Relaxed structures: RhSi on amorphous HfO2

The learned potential PET-MAD made the oxide and the electrode by melting and quenching. DFT then relaxed the atoms toward forces of 0.1 eV/Å.

A periodic stack of oxide and electrode (Hf42O84Rh44Si44), relaxed in r2SCAN:
214
Lattice="10.5 0 0 0 10.5 0 0 0 27.2637" pbc="T T T"
Hf 1.047 1.586 0.11
Hf 5.96 4.495 0.057
O 7.671 5.82 0.204
Hf 0.049 8.264 0.403
Hf 7.68 1.608 0.748
O 9.671 1.923 0.887
O 1.919 10.401 0.884
O 5.823 2.54 1.027
O 9.543 4.715 1.345
O 9.664 9.608 1.551
O 1.63 7.924 1.702
O 4.3 9.743 1.719
O 2.194 5.431 1.815
O 7.1 7.727 1.904
O 1.467 2.505 1.962
O 7.146 10.489 1.961
O 6.135 4.921 2.114
Hf 8.029 5.802 2.327
O 9.76 7.153 2.251
Hf 10.069 3.22 2.502
O 7.849 2.721 2.637
Hf 2.567 9.358 2.746
O 4.196 1.599 2.974
Hf 5.697 3.133 3.049
Hf 8.455 8.88 2.952
Hf 0.996 6.35 3.076
Hf 5.568 0.004 3.248
Hf 2.475 2.471 3.669
O 1.696 0.365 3.757
O 8.946 4.603 3.793
O 1.089 4.211 3.853
O 9.859 1.882 3.987
O 4.033 3.835 4.139
O 8.051 6.964 4.075
O 1.964 7.713 4.216
O 4.158 9.363 4.231
O 6.364 1.59 4.328
O 6.827 9.334 4.46
O 9.497 9.523 4.614
Hf 8.114 2.625 4.819
O 6.643 4.176 4.929
Hf 0.283 0.541 5.199
O 0.088 6.166 5.356
O 1.553 2.264 5.519
Hf 8.519 5.772 5.535
O 5.603 6.585 5.69
Hf 4.745 4.831 5.766
Hf 5.104 8.479 5.789
O 8.725 1.066 6.043
Hf 0.879 4.194 6.014
O 2.661 5.431 6.03
O 9.298 3.854 6.123
Hf 8.026 9.72 6.226
Hf 1.746 7.298 6.258
O 1.131 9.465 6.348
O 8.461 7.587 6.713
O 3.466 8.113 6.801
O 6.213 9.593 6.975
O 5.166 3.808 7.36
Si 1.071 9.635 8.011
Si 9.065 7.902 8.227
Rh 8.599 4.084 8.403
Si 0.254 5.368 8.547
Si 1.594 3.284 8.579
Si 6.109 3.598 8.711
Si 9.694 2.007 8.885
Rh 3.13 8.863 8.957
Rh 9.45 10.063 8.972
Si 3.598 0.822 9.126
Rh 0.656 7.578 9.179
Rh 1.298 0.995 9.302
Rh 7.376 1.708 9.489
Si 7.344 5.797 9.455
Rh 5.506 10.121 9.462
Si 5.502 7.614 9.585
Rh 4.764 5.325 9.919
Si 2.799 6.69 10.245
Rh 3.076 2.849 10.333
Rh 8.518 7.757 10.439
Si 5.301 1.967 10.622
Rh 0.196 4.009 10.589
Si 8.421 3.406 10.715
Si 7.667 10.105 10.698
Si 4.08 9.34 11.095
Si 10.337 9.406 11.149
Rh 9.676 1.282 11.216
Si 10.42 6.391 11.185
Si 6.119 6.083 11.646
Rh 1.987 8.445 11.582
Rh 6.156 8.493 11.786
Si 1.409 2.093 11.872
Rh 8.386 5.359 11.906
Si 3.79 4.541 11.97
Rh 7.14 2.264 12.378
Rh 1.841 5.853 12.461
Rh 4.408 2.376 12.871
Si 0.008 4.118 12.973
Rh 0.773 0.012 13.112
Rh 10.222 7.872 13.122
Rh 8.244 10.051 13.063
Rh 3.882 10.008 13.251
Si 6.055 0.353 13.394
Si 9.224 1.668 13.531
Rh 4.139 7.248 13.469
Rh 5.763 4.858 13.656
Si 6.435 7.291 13.809
Si 2.592 1.303 14.039
Rh 2.002 3.582 14.014
Si 1.908 8.14 14.002
Si 9.498 5.969 14.202
Si 6.41 2.643 14.633
Rh 8.664 3.737 14.671
Si 3.613 5.279 14.655
Rh 8.271 7.919 15.006
Si 9.874 9.97 14.981
Rh 0.203 1.707 15.348
Si 4.322 8.748 15.321
Rh 4.335 3.254 15.512
Si 7.184 5.556 15.505
Rh 2.287 10.001 15.562
Rh 5.186 0.42 15.658
Rh 7.989 0.977 15.653
Si 1.311 5.002 15.824
Rh 0.333 8.185 16.086
Rh 2.928 6.999 16.16
Si 6.913 9.423 16.162
Si 2.268 2.449 16.351
Rh 9.622 5.72 16.53
Si 8.491 3.701 17.104
Si 8.312 7.556 17.402
Rh 0.366 3.454 17.523
Si 5.411 3.76 17.517
Si 9.405 1.391 17.605
Rh 2.962 4.599 17.641
Rh 5.144 8.483 17.559
Si 4.71 6.172 17.66
Si 3.353 10.068 17.697
Rh 6.976 5.522 17.798
Si 1.162 6.381 17.846
Si 10.229 9.513 17.946
Rh 1.313 0.86 17.967
Rh 4.035 1.877 17.966
Rh 7.083 2.147 18.08
Si 5.714 0.24 18.213
Rh 7.862 9.66 18.272
Rh 1.682 8.551 18.539
Si 2.149 2.832 18.957
O 7.06 5.566 20.131
O 2.181 2.606 20.609
Hf 6.9 7.444 20.683
Hf 1.635 0.498 20.807
O 10.325 6.526 20.765
O 4.964 7.544 20.943
O 8.46 8.787 20.928
O 1.989 8.974 20.908
O 10.173 0.112 21.086
O 7.255 1.746 21.072
Hf 7.334 3.805 21.072
Hf 10.466 8.415 21.08
O 9.25 3.902 21.213
O 3.697 0.326 21.301
O 5.041 3.309 21.34
O 6.133 9.908 21.594
O 2.385 5.365 21.839
Hf 5.359 1.351 21.919
Hf 0.247 4.977 21.874
Hf 8.176 0.103 21.959
Hf 4.121 8.943 21.965
Hf 3.182 3.532 22.198
O 7.427 6.857 22.531
O 1.113 3.252 22.727
O 1.444 0.535 22.983
O 7.212 4.038 23.087
O 0.002 8.548 23.107
O 8.995 1.525 23.273
O 3.992 2.046 23.377
O 2.748 8.123 23.438
O 6.556 1.174 23.576
O 0.426 5.895 23.637
Hf 2.406 6.098 23.776
O 4.696 6.361 23.831
O 4.907 9.318 23.84
O 8.141 9.534 23.791
Hf 0.231 2.005 23.929
Hf 6.656 5.838 23.983
O 3.045 4.215 24.216
Hf 1.46 9.533 24.35
Hf 9.076 7.893 24.583
Hf 7.657 2.609 24.712
Hf 6.472 10.091 24.906
O 9.534 3.342 24.958
O 8.505 5.915 24.989
O 6.712 7.789 24.997
O 5.918 3.833 25.235
Hf 4.118 2.795 25.31
Hf 4.391 7.791 25.272
O 0.685 0.778 25.497
O 0.277 8.584 25.616
O 2.729 6.596 25.748
O 5.082 1.029 25.768
O 2.983 9.348 25.78
O 7.682 0.925 26.044
Hf 9.458 4.775 26.509
O 2.916 1.803 26.635
O 8.642 8.275 26.609
O 5.471 9.176 26.619
O 0.902 3.7 26.736
O 5.301 6.441 26.695
O 7.78 3.415 26.797
O 3.939 4.181 26.944
O 0.284 6.275 26.945
Hf 3.854 0.029 27.106
Hf 2.166 5.2 27.164
Hf 6.837 7.688 27.207

A periodic stack of oxide and electrode (Hf42O84Rh44Si44), relaxed in r2SCAN:
214
Lattice="10.5 0 0 0 10.5 0 0 0 27.0271" pbc="T T T"
O 9.536 0.077 0.183
Hf 2.761 1.813 0.229
O 3.557 3.715 0.164
O 1.402 5.947 0.25
O 8.325 3.302 0.539
Hf 6.352 2.76 0.55
Hf 5.276 10.203 0.622
Hf 5.757 6.855 0.771
O 4.12 8.505 0.777
O 6.89 8.837 1.044
O 9.718 5.272 1.135
O 3.885 6.085 1.05
O 1.522 8.424 1.181
O 4.662 1.646 1.357
O 9.489 8.125 1.372
Hf 10.298 3.405 1.617
O 2.275 0.326 1.721
O 7.426 6.025 1.75
Hf 0.039 9.903 1.76
O 1.929 2.904 1.908
Hf 0.378 6.697 1.989
O 5.485 3.97 2.14
Hf 3.514 4.439 2.198
O 10.291 1.442 2.419
O 7.024 2.012 2.567
O 4.888 10.081 2.649
Hf 7.827 8.028 2.749
Hf 3.102 8.989 2.738
O 5.723 7.404 2.804
O 0.764 4.776 3.011
O 8.843 9.925 3.041
O 2.018 7.123 3.198
Hf 7.089 4.317 3.342
Hf 1.945 1.494 3.48
Hf 5.215 1.492 3.515
O 8.975 3.431 3.518
O 9.422 7.076 3.734
O 1.138 9.881 3.724
Hf 8.54 1.282 3.774
O 3.555 2.882 3.758
O 4.1 5.501 3.881
O 3.477 0.528 4.526
O 7.096 5.819 4.613
O 3.781 8.282 4.588
O 7.118 8.487 4.639
O 6.681 0.659 4.699
O 5.916 3.346 4.681
O 0.689 2.158 4.825
Hf 0.291 4.084 4.849
Hf 5.492 7.164 4.805
Hf 2.498 6.741 5.118
O 2.048 4.774 5.518
Hf 4.19 4.098 5.554
Hf 0.309 9.653 5.63
O 9.022 0.662 5.681
Hf 8.669 6.827 5.677
O 9.473 5.044 5.843
O 1.013 7.815 5.793
O 4.275 6.129 6.199
Hf 7.344 9.871 6.202
O 9.089 8.768 6.264
O 3.648 2.47 6.541
Hf 3.492 0.572 6.594
O 5.169 9.799 6.734
O 1.649 10.484 6.734
O 6.841 7.308 6.758
Rh 8.38 1.957 7.449
Si 6.81 3.752 7.996
Rh 4.948 5.156 8.195
Si 10.056 6.584 8.317
Si 6.584 6.907 8.387
Rh 9.014 4.441 8.514
Si 5.046 9.68 8.505
Si 6.792 0.871 8.631
Si 10.195 2.434 8.962
Si 9.64 8.785 9.191
Rh 1.437 7.963 9.256
Rh 4.648 1.551 9.385
Rh 7.24 9.141 9.376
Si 2.878 6.052 9.601
Rh 4.566 7.678 9.585
Rh 0.455 0.278 9.915
Si 2.455 1.58 10.109
Rh 7.277 2.629 10.142
Rh 0.594 5.452 10.147
Si 8.63 0.584 10.241
Si 5.213 4.012 10.184
Rh 8.421 6.647 10.155
Si 9.083 4.187 10.798
Si 2.826 8.877 10.949
Si 6.299 7.017 11.026
Rh 0.671 2.788 11.206
Si 0.504 7.607 11.322
Si 4.548 0.41 11.432
Rh 9.192 9.095 11.493
Rh 4.341 5.693 11.636
Si 2.142 4.737 11.739
Rh 3.66 2.881 11.826
Rh 6.864 0.251 11.855
Rh 7.062 4.863 11.978
Si 10.381 0.493 12.21
Si 6.075 2.594 12.201
Rh 5.019 8.571 12.245
Rh 2.341 0.366 12.299
Rh 8.756 2.273 12.526
Si 8.673 6.456 12.63
Rh 0.428 5.97 13.003
Si 7.395 8.786 12.953
Rh 2.145 8.19 13.212
Si 10.334 3.795 13.322
Rh 4.864 1.118 13.738
Si 5.248 4.87 13.758
Rh 2.933 5.137 14.029
Si 4.153 7.255 14.049
Si 7.392 0.849 14.073
Si 2.85 2.528 14.132
Rh 6.654 6.88 14.052
Rh 9.52 8.186 14.114
Rh 0.526 1.638 14.184
Rh 6.846 3.219 14.306
Si 3.43 9.838 14.336
Si 0.828 9.743 14.658
Rh 8.88 5.215 14.906
Si 1.065 6.654 15.114
Si 9.075 2.675 15.216
Rh 0.853 4.055 15.544
Rh 5.239 8.875 15.547
Rh 9.107 0.096 15.707
Si 7.875 8.404 15.712
Rh 4.681 6.005 16.082
Rh 6.501 1.19 16.191
Si 6.953 5.61 16.176
Si 1.648 1.817 16.344
Si 5.553 3.501 16.258
Si 3.127 4.155 16.35
Rh 3.893 1.91 16.37
Rh 2.605 9.91 16.545
Rh 0.196 8.345 16.574
Rh 7.812 3.572 17.049
Si 3.558 7.839 17.121
Si 9.937 4.835 17.224
Rh 1.949 6.094 17.233
Si 4.851 10.41 17.41
Si 0.362 0.022 17.513
Rh 10.208 2.309 17.505
Rh 8.403 6.826 17.577
Rh 7.173 9.461 17.624
Si 8.195 1.161 17.789
Si 5.956 7.367 17.791
Si 0.085 6.833 18.606
Rh 4.508 8.718 19.051
Si 8.726 8.653 19.185
Si 2.452 7.509 19.258
Rh 0.6 9.054 19.303
O 10.196 5.973 20.036
Hf 0.804 2.269 20.073
O 2.215 0.949 20.239
O 6.996 4.359 20.221
Hf 8.066 5.949 20.59
O 7.8 8.025 20.562
O 5.198 9.934 20.941
O 1.577 3.855 21.041
O 9.842 1.888 21.258
Hf 3.701 0.654 21.56
O 4.409 2.705 21.601
Hf 0.879 5.739 21.73
Hf 6.082 3.933 21.929
Hf 6.734 9.163 22.009
O 8.891 9.799 22.067
O 9.316 5.549 22.196
O 6.714 5.882 22.24
O 2.853 5.866 22.252
O 2.785 9.486 22.565
Hf 8.826 1.18 22.794
O 7.641 3.039 22.766
Hf 2.867 3.597 22.806
O 6.848 0.498 22.87
O 2.322 1.657 22.918
O 0.854 7.497 22.858
O 5.148 7.947 23.048
Hf 3.092 7.613 23.283
O 0.844 4.536 23.495
O 4.75 4.475 23.508
Hf 9.89 8.723 23.52
O 4.479 0.597 23.627
O 7.82 8.112 23.572
Hf 9.031 4.338 23.734
O 0.236 0.049 23.918
O 9.691 2.508 24.231
Hf 6.462 6.845 24.237
Hf 2.661 0.119 24.361
O 7.418 5.066 24.703
Hf 6.079 0.778 24.824
O 8.316 0.373 24.905
O 2.794 3.373 24.888
O 2.655 6.027 25.055
O 2.692 8.633 25.058
O 9.704 8.438 25.431
Hf 4.569 4.479 25.514
O 9.791 5.108 25.482
Hf 10.178 1.159 25.616
O 5.721 2.711 25.566
Hf 1.26 4.641 25.572
O 6.135 9.398 25.585
O 4.93 6.638 25.69
O 1.583 0.708 26.007
O 4.048 0.544 26.151
O 7.426 7.146 26.261
Hf 8.1 9.209 26.33
O 0.583 2.912 26.748
Hf 2.783 7.337 26.697
Hf 8.206 5.309 26.791
O 6.151 4.812 26.933
O 6.81 0.852 26.985

A periodic stack of oxide and electrode (Hf42O84Rh44Si44), relaxed in r2SCAN:
214
Lattice="10.5 0 0 0 10.5 0 0 0 27.0961" pbc="T T T"
Hf 1.292 0.229 0.119
O 0.697 8.814 0.097
O 9.485 0.369 0.38
Hf 4.917 5.529 0.498
O 9.344 7.149 0.522
Hf 7.893 3.567 0.563
O 3.137 7.189 0.596
O 7.435 8.994 0.552
O 7.193 5.414 0.661
Hf 3.916 2.701 1.048
O 5.627 1.238 1.066
Hf 1.053 7.077 1.058
O 9.868 3.158 1.39
Hf 7.629 7.248 1.612
O 2.63 9.787 1.594
O 5.578 7.12 1.702
O 1.976 3.276 1.752
Hf 4.245 8.654 1.864
O 0.879 0.8 2.091
O 4.515 4.508 2.17
Hf 9.422 1.259 2.26
O 7.63 2.675 2.368
O 0.567 5.645 2.483
O 0.736 8.146 2.822
O 7.868 0.201 3.01
O 4.168 2.16 3.044
O 8.65 8.135 3.041
Hf 6.112 1.323 3.069
O 5.096 9.982 3.068
Hf 1.567 9.851 3.382
Hf 0.932 3.813 3.492
O 7.684 5.693 3.491
O 3.378 8.166 3.8
O 9.785 2.459 3.924
Hf 10.053 6.819 4.039
Hf 4.39 3.945 4.14
O 10.234 10.391 4.226
O 6.241 3.015 4.414
Hf 8.214 3.819 4.402
O 2.529 4.796 4.371
O 10.004 4.844 4.62
Hf 8.08 9.411 4.657
O 2.762 0.023 4.949
O 4.901 5.792 4.893
O 6.285 8.415 4.897
O 6.285 0.491 5.03
Hf 4.646 9.595 5.091
O 1.442 2.401 5.152
Hf 6.853 6.49 5.202
Hf 2.987 6.695 5.218
O 1.07 7.2 5.253
O 8.673 7.53 5.412
Hf 9.979 1.31 5.726
O 8.268 2.374 5.98
O 4.283 2.828 5.994
O 7.425 4.761 5.992
O 8.74 10.33 6.289
Hf 2.708 1.522 6.432
Hf 6.24 1.986 6.46
O 3.947 8.119 6.461
O 4.585 0.377 6.779
O 0.85 0.946 7.247
Rh 1.169 6.67 7.462
Rh 7.442 5.849 7.805
Si 3.023 8.033 7.94
Rh 7.476 10.24 8.098
Rh 3.898 3.446 8.196
Si 1.932 4.655 8.172
Si 5.139 10.484 8.405
Si 9.667 5.489 8.53
Si 0.993 0.185 8.786
Si 7.983 8.091 8.782
Si 5.64 6.917 8.899
Si 6.309 4.205 9.144
Rh 6.125 1.895 9.368
Si 10.449 3.467 9.443
Rh 3.085 9.892 9.366
Si 0.627 7.262 9.6
Rh 9.817 9.271 9.706
Si 3.686 1.71 9.755
Si 8.046 0.753 10.103
Si 4.159 4.947 10.056
Rh 3.667 7.286 10.202
Rh 6.014 8.998 10.236
Rh 10.229 1.384 10.365
Rh 2.174 3.636 10.407
Rh 7.514 6.386 10.405
Rh 8.248 3.46 10.57
Rh 10.323 5.393 11.007
Si 9.131 7.756 11.288
Si 2.133 5.797 11.48
Rh 2.237 0.94 11.582
Rh 5.964 4.619 11.6
Si 5.571 7.076 11.74
Rh 1.18 8.18 11.717
Si 3.412 9.312 11.693
Si 6.039 0.416 11.787
Rh 4.688 2.326 11.844
Si 0.529 2.948 11.959
Rh 8.361 9.908 12.116
Si 7.201 2.695 12.514
Si 8.278 5.545 12.467
Si 0.165 10.35 12.459
Rh 3.304 7.137 13.072
Rh 5.348 9.011 13.089
Rh 2.707 3.797 13.28
Si 4.582 5.141 13.398
Rh 9.472 3.775 13.474
Rh 9.386 7.633 13.529
Si 3.408 1.472 13.55
Rh 2.23 9.8 13.931
Rh 6.728 0.955 14.043
Rh 0.887 1.713 13.998
Rh 6.844 4.433 14.17
Si 1.182 7.433 14.206
Si 7.513 9.089 14.296
Si 8.898 1.716 14.483
Si 7.864 6.46 14.821
Si 0.946 3.989 14.893
Rh 5.492 6.723 14.869
Rh 9.738 10.118 14.869
Si 3.671 8.367 15.135
Si 3.677 3.388 15.489
Rh 2.667 5.587 15.514
Rh 10.237 5.925 15.506
Si 8.548 3.938 15.714
Rh 3.851 1.066 15.814
Rh 5.71 9.305 15.862
Si 1.292 0.372 16.025
Rh 1.404 8.421 16.401
Rh 8.512 8.081 16.545
Rh 5.761 3.194 16.599
Si 4.794 5.365 16.693
Si 6.064 0.873 16.782
Rh 8.266 1.757 16.794
Rh 1.688 2.796 16.77
Rh 7.14 5.626 16.961
Rh 4.022 7.541 17.357
Si 3.185 9.837 17.416
Si 9.48 10.056 17.37
Si 1.404 5.062 17.494
Si 6.405 7.798 17.64
Rh 9.783 4.061 17.672
Si 9.999 6.729 17.708
Si 10.342 1.843 17.972
Si 7.508 3.616 18.124
Rh 7.128 9.937 18.243
Si 1.952 7.152 18.38
Rh 1.08 10.498 18.38
Si 4.957 9.24 18.997
O 1.727 7.088 20.091
O 3.797 4.819 20.232
O 1.74 0.005 20.42
O 4.425 1.797 20.546
Hf 1.96 4.972 20.545
O 9.317 8.175 20.679
O 7.873 0.788 20.811
O 1.538 3.051 21.039
Hf 0.886 8.781 21
O 6.539 3.516 21.324
Hf 5.381 5.321 21.306
O 5.201 7.322 21.341
Hf 2.71 1.409 21.371
Hf 6.121 1.427 21.54
O 9.765 4.51 21.624
Hf 8.346 9.572 21.789
Hf 9.249 6.54 22.056
O 7.279 5.723 22.172
Hf 4.546 8.947 22.226
O 6.294 9.931 22.176
O 2.459 8.926 22.418
O 0.49 7.333 22.529
O 10.255 9.809 22.515
O 2.106 5.036 22.587
O 4.06 0.583 22.806
Hf 7.997 3.827 22.786
Hf 0.7 3.52 23.011
O 7.947 7.919 22.988
O 4.742 5.42 23.151
O 1.834 1.806 23.282
O 6.861 2.121 23.381
O 9.488 2.542 23.663
O 9.332 5.396 23.814
Hf 6.495 6.675 23.994
Hf 0.987 8.726 24.028
O 5.05 8.251 24.073
O 4.041 3.149 24.501
O 6.949 4.538 24.462
Hf 3.111 5.129 24.492
Hf 3.28 1.199 24.637
O 2.353 7.076 24.733
O 1.4 4.062 24.842
Hf 5.94 2.871 25.043
O 10.104 7.704 25.052
O 2.601 9.761 25.202
O 0.034 10.246 25.203
O 5.218 0.913 25.291
O 7.963 10.251 25.343
Hf 9.317 1.412 25.36
O 4.794 6.234 25.638
O 7.609 7.067 25.568
Hf 9.302 5.925 25.72
Hf 3.789 8.089 25.697
O 0.57 1.946 26.235
O 9.288 3.945 26.223
O 7.514 2.026 26.312
Hf 9.184 8.961 26.412
Hf 6.388 0.047 26.701
O 0.657 5.709 26.744
O 2.97 1.478 26.797
O 3.152 4.406 26.852
O 5.603 3.602 27.007
Hf 1.014 3.757 27.026
O 4.847 9.222 27.034

A periodic stack of oxide and electrode (Hf42O84Rh44Si44), relaxed in r2SCAN:
214
Lattice="10.5 0 0 0 10.5 0 0 0 26.9847" pbc="T T T"
Hf 2.982 9.636 0.046
Hf 5.484 2.111 0.089
Hf 8.007 5.162 0.139
Hf 8.547 9.418 0.262
Hf 5.456 7.241 0.36
O 1.844 0.754 0.751
O 1.151 5.665 1.039
O 9.592 7.845 1.045
O 1.563 8.472 1.015
O 6.746 8.928 1.011
O 4.329 0.724 1.057
O 6.893 1.238 1.228
O 5.063 3.63 1.245
O 4.216 8.66 1.529
O 6.796 5.979 1.637
O 3.781 6.113 1.595
O 10.249 2.539 1.712
O 9.229 5.011 1.698
O 2.419 3.508 1.761
O 9.461 10.293 1.789
Hf 5.672 10.14 2.352
Hf 8.449 1.728 2.522
Hf 0.53 4.347 2.472
Hf 2.648 1.325 2.685
Hf 0.132 8.623 2.664
Hf 4.136 4.33 2.773
O 7.516 3.417 3.029
Hf 3.749 7.486 3.148
O 1.38 10.271 3.166
Hf 7.949 5.37 3.308
O 7.254 0.261 3.521
O 4.05 0.194 3.604
O 9.287 7.073 3.551
O 1.714 7.495 3.561
O 5.333 8.643 3.834
O 3.9 2.793 3.9
O 4.878 5.831 3.944
O 1.977 4.894 3.967
O 9.41 1.514 4.31
O 1.544 2.016 4.275
O 9.71 4.439 4.254
O 10.019 9.216 4.624
Hf 0.795 0.247 5.069
O 7.337 6.247 5.161
Hf 1.864 6.428 5.343
O 3.515 7.587 5.286
Hf 7.869 0.41 5.418
Hf 8.916 7.574 5.463
Hf 4.365 9.651 5.489
Hf 2.643 3.32 5.565
Hf 9.539 3.061 5.777
O 2.449 10.083 5.842
O 5.852 0.454 5.905
O 7.568 2.353 5.952
Hf 5.248 6.137 5.963
O 3.235 5.234 6.18
O 7.9 9.061 6.152
O 0.864 3.402 6.432
O 0.206 7.006 6.438
O 5.718 4.321 6.544
O 9.784 0.832 6.556
O 3.797 2.208 6.615
O 5.494 8.148 6.703
Hf 5.729 2.329 6.936
Si 0.063 7.621 8.108
Si 6.137 8.806 8.146
Si 9.662 0.617 8.287
Rh 8.455 8.841 8.352
Si 8.974 2.938 8.559
Rh 5.609 4.611 8.796
Si 2.672 0.69 8.922
Rh 0.875 2.075 9.139
Si 6.98 6.567 9.136
Rh 4.547 7.287 9.175
Rh 0.679 9.607 9.221
Rh 4.83 10.416 9.156
Si 2.887 8.848 9.468
Rh 7.633 0.993 9.576
Si 5.598 2.205 9.571
Rh 1.633 6.775 9.573
Si 3.588 5.204 9.846
Rh 9.274 6.453 9.768
Si 10.318 4.374 10.054
Rh 7.867 3.933 10.355
Si 9.082 9.54 10.554
Rh 6.914 8.477 10.68
Rh 1.868 4.027 10.939
Si 5.5 3.996 11.071
Si 1.551 1.469 11.231
Si 5.868 0.175 11.276
Rh 4.012 1.909 11.417
Si 4.505 7.198 11.431
Si 0.393 7.593 11.351
Rh 3.632 9.647 11.571
Si 8.038 5.832 11.721
Si 8.076 2.252 11.854
Rh 0.418 9.969 12.09
Rh 3.998 5.058 12.394
Rh 8.077 0.072 12.51
Rh 9.807 3.869 12.551
Rh 2.31 7.269 12.624
Rh 8.934 7.9 12.687
Rh 6.252 6.814 12.897
Rh 6.891 3.998 13.123
Si 10.112 1.52 13.185
Si 1.603 5.069 13.151
Si 2.832 0.327 13.433
Rh 1.796 2.569 13.36
Si 4.557 2.821 13.544
Si 4.355 8.525 13.489
Rh 5.361 0.35 13.578
Si 6.784 8.905 13.668
Si 9.27 5.803 13.81
Si 0.764 8.351 13.967
Si 5.274 5.374 14.547
Si 9.189 9.487 14.627
Si 6.62 2.015 14.666
Si 8.701 3.53 14.721
Rh 0.873 0.198 14.798
Rh 3.279 4.324 15.006
Rh 0.36 4.552 15.185
Rh 2.819 8.777 15.188
Rh 8.782 1.237 15.288
Rh 7.418 5.521 15.4
Rh 3.63 1.339 15.532
Rh 9.785 7.245 15.49
Rh 5.422 7.643 15.487
Si 3.023 6.522 15.834
Rh 6.836 9.976 15.803
Si 1.688 2.74 16.011
Si 7.661 7.785 16.303
Si 4.618 9.871 16.471
Rh 8.909 3.482 17.038
Rh 9.853 9.728 17.039
Si 1.699 10.01 17.015
Rh 6.158 1.853 17.072
Si 10.368 1.561 17.199
Si 4.07 3.193 17.187
Rh 4.868 5.551 17.24
Si 10.262 5.566 17.343
Rh 1.296 7.624 17.315
Si 6.699 4.084 17.381
Rh 2.113 4.881 17.431
Si 8.027 0.625 17.698
Si 5.415 7.846 17.876
Rh 2.313 1.574 17.99
Rh 7.969 6.1 17.999
Si 3.156 6.784 18.404
Rh 7.537 8.842 18.361
Rh 3.564 9.26 18.468
Si 4.559 0.964 18.624
Si 9.679 7.786 18.558
O 1.543 1.236 19.995
O 10.378 8.073 20.113
O 4.927 0.953 20.303
Hf 6.766 6.757 20.326
O 2.76 9.346 20.616
Hf 0.886 9.949 20.7
O 6.779 8.752 20.942
O 9.293 0.049 21.138
O 3.712 3.51 21.081
O 4.749 7.279 21.075
O 0.096 3.182 21.225
O 6.007 5.017 21.215
O 8.479 6.026 21.232
Hf 4.657 9.351 21.173
O 7.486 2.635 21.329
Hf 1.918 2.487 21.523
Hf 3.752 5.547 21.501
O 1.805 5.961 21.559
Hf 0.056 6.908 21.827
Hf 9.261 1.923 21.883
Hf 5.304 2.254 21.856
Hf 7.652 4.529 22.291
O 1.175 0.702 22.404
Hf 7.846 9.678 22.389
O 5.889 0.222 22.548
O 0.968 8.608 22.51
O 8.951 8.108 22.76
O 3.622 1.816 22.948
O 3.797 9.301 23.139
O 4.125 5.256 23.389
O 8.47 0.838 23.494
O 6.212 3.184 23.519
O 1.49 3.381 23.523
O 8.998 3.374 23.501
O 9.97 5.929 23.523
Hf 1.915 9.771 23.83
O 7.072 5.676 23.868
O 6.972 8.827 24.192
Hf 8.393 7.207 24.495
Hf 5.278 9.94 24.498
Hf 2.669 2.211 24.711
Hf 0.183 4.432 24.718
Hf 5.417 4.734 24.716
Hf 8.012 2.124 24.969
O 1.075 0.917 25.059
O 3.495 0.335 25.284
O 6.242 1.041 25.419
O 1.815 8.669 25.517
O 1.613 5.78 25.552
O 9.52 8.488 25.63
O 4.137 3.241 25.703
O 9.479 5.88 25.944
O 9.516 3.224 25.961
O 4.722 8.693 26.042
O 1.539 3.272 26.183
O 6.899 3.653 26.177
O 4.496 5.806 26.203
O 7.088 6.785 26.199
O 8.963 0.773 26.306
Hf 0.554 7.321 26.607
Hf 0.256 1.681 26.817
Hf 2.749 4.842 26.975
